Relaxed surfaces of MgTePd (F-43m)

Miller indices refer to the conventional cell with roughly a = 6.3 Å. A slab's termination, or an adsorbate's site, needn't be the most stable one. Unless it was free, the lattice is the bulk crystal's, which may come from another functional.

A (110) slab (4 Mg, 4 Pd and 4 Te atoms), relaxed in RPBE:
12
Lattice="4.5769 0 0 0 6.4728 0 0 0 21.1854" pbc="T T F"
Te 0 3.255 7.062
Pd 2.288 1.639 7.348
Mg 0 0.158 7.441
Mg 2.288 3.225 9.408
Te 2.288 6.381 9.436
Pd 0 4.761 9.508
Pd 2.288 1.525 11.678
Te 0 3.144 11.75
Mg 0 6.461 11.777
Mg 2.288 3.394 13.744
Pd 0 4.875 13.838
Te 2.288 0.018 14.124

A (110) slab with H added as an adsorbate (1 H, 8 Mg, 8 Pd and 8 Te atoms), relaxed in RPBE with the first 12 atoms held:
25
Lattice="4.5769 6.4728 0 -4.5769 6.4728 0 0 0 21.1854" pbc="T T F"
Te 0 3.255 5.812
Te 0 9.727 5.812
Pd -2.288 8.111 6.098
Pd 2.288 8.111 6.098
Mg 0 0.158 6.191
Mg 0 6.631 6.191
Te -2.288 6.381 8.186
Te 2.288 6.381 8.186
Mg -2.288 9.698 8.158
Mg 2.288 9.698 8.158
Pd 0 4.761 8.258
Pd 0 11.234 8.258
Te 0.008 3.081 10.364
Pd 2.255 7.974 10.443
Pd -2.27 7.973 10.495
Te -0.01 9.575 10.504
Mg -0.002 12.917 10.503
Mg 0.006 6.269 10.791
Pd -0.037 11.29 12.533
Mg -2.175 3.255 12.6
Mg 2.089 3.399 12.592
Te 2.312 6.521 12.847
Te -2.321 6.448 12.854
Pd -0.171 4.854 13.16
H 0.606 3.497 13.847

A (110) slab with H added as an adsorbate (1 H, 8 Mg, 8 Pd and 8 Te atoms), relaxed in RPBE with the first 12 atoms held:
25
Lattice="4.5769 6.4728 0 -4.5769 6.4728 0 0 0 21.1854" pbc="T T F"
Te 0 3.255 5.812
Te 0 9.727 5.812
Pd -2.288 8.111 6.098
Pd 2.288 8.111 6.098
Mg 0 0.158 6.191
Mg 0 6.631 6.191
Te -2.288 6.381 8.186
Te 2.288 6.381 8.186
Mg -2.288 9.698 8.158
Mg 2.288 9.698 8.158
Pd 0 4.761 8.258
Pd 0 11.234 8.258
Te 0 3.035 10.299
Pd -2.263 7.968 10.497
Pd 2.263 7.968 10.497
Te 0 9.569 10.518
Mg 0 12.882 10.528
Mg 0 6.258 10.785
Mg -2.006 3.31 12.625
Mg 2.006 3.31 12.625
Pd 0 11.253 12.558
Te -2.323 6.48 12.87
Te 2.323 6.48 12.87
Pd 0 4.949 13.19
H 0 3.318 13.665

A (110) slab with CO added as an adsorbate (1 C, 8 Mg, 1 O, 8 Pd and 8 Te atoms), relaxed in RPBE with the first 12 atoms held:
26
Lattice="4.5769 6.4728 0 -4.5769 6.4728 0 0 0 21.1854" pbc="T T F"
Te 0 3.255 5.812
Te 0 9.727 5.812
Pd -2.288 8.111 6.098
Pd 2.288 8.111 6.098
Mg 0 0.158 6.191
Mg 0 6.631 6.191
Te -2.288 6.381 8.186
Te 2.288 6.381 8.186
Mg -2.288 9.698 8.158
Mg 2.288 9.698 8.158
Pd 0 4.761 8.258
Pd 0 11.234 8.258
Pd -2.299 7.951 10.436
Pd 2.299 7.951 10.437
Te 0 3.103 10.479
Mg 0 6.437 10.517
Te 0.001 9.653 10.529
Mg 0 12.799 10.723
Mg -2.253 3.207 12.572
Mg 2.255 3.206 12.572
Pd 0.001 4.777 12.564
Te -2.292 6.429 12.835
Te 2.294 6.428 12.836
Pd 0.001 11.028 13.093
C 0 10.252 14.854
O -0.004 9.849 15.94

A (110) slab (8 Mg, 8 Pd and 8 Te atoms), relaxed in RPBE with the first 12 atoms held:
24
Lattice="4.5769 6.4728 0 -4.5769 6.4728 0 0 0 21.1854" pbc="T T F"
Te 0 3.255 5.812
Te 0 9.727 5.812
Pd -2.288 8.111 6.098
Pd 2.288 8.111 6.098
Mg 0 0.158 6.191
Mg 0 6.631 6.191
Te -2.288 6.381 8.186
Te 2.288 6.381 8.186
Mg -2.288 9.698 8.158
Mg 2.288 9.698 8.158
Pd 0 4.761 8.258
Pd 0 11.234 8.258
Pd -2.289 7.997 10.422
Pd 2.289 7.997 10.423
Te 0 3.144 10.499
Mg 0 6.461 10.529
Te 0.001 9.617 10.501
Mg 0 12.935 10.535
Mg -2.287 3.384 12.497
Mg 2.289 3.384 12.497
Pd 0.001 4.867 12.586
Pd 0.001 11.339 12.59
Te -2.287 6.493 12.873
Te 2.289 6.492 12.874
